Relaxed crystal structures

Fe2Rh (P-3m1), relaxed in r2SCAN:
{"group": "P-3m1", "cell": {"a": 4.173, "c": 5.125}, "sites": [["Fe", "1a", 0, 0, 0], ["Fe", "1b", 0, 0, 0.5], ["Fe", "2d", "1/3", "2/3", 0.1588], ["Rh", "2d", "1/3", "2/3", 0.6668]]}

Fe4RhPd (P3m1), relaxed in r2SCAN:
{"group": "P3m1", "cell": {"a": 4.191, "c": 5.158}, "sites": [["Fe", "1a", 0, 0, 0], ["Fe", "1a", 0, 0, 0.5062], ["Fe", "1b", "1/3", "2/3", 0.1497], ["Fe", "1c", "2/3", "1/3", 0.8411], ["Rh", "1b", "1/3", "2/3", 0.6606], ["Pd", "1c", "2/3", "1/3", 0.3359]]}

Fe6Rh2Pt (P-3m1), relaxed in r2SCAN:
{"group": "P-3m1", "cell": {"a": 4.199, "c": 7.681}, "sites": [["Fe", "2d", "1/3", "2/3", 0.1249], ["Fe", "2c", 0, 0, 0.3446], ["Fe", "2d", "1/3", "2/3", 0.4461], ["Rh", "2d", "1/3", "2/3", 0.7797], ["Pt", "1a", 0, 0, 0]]}
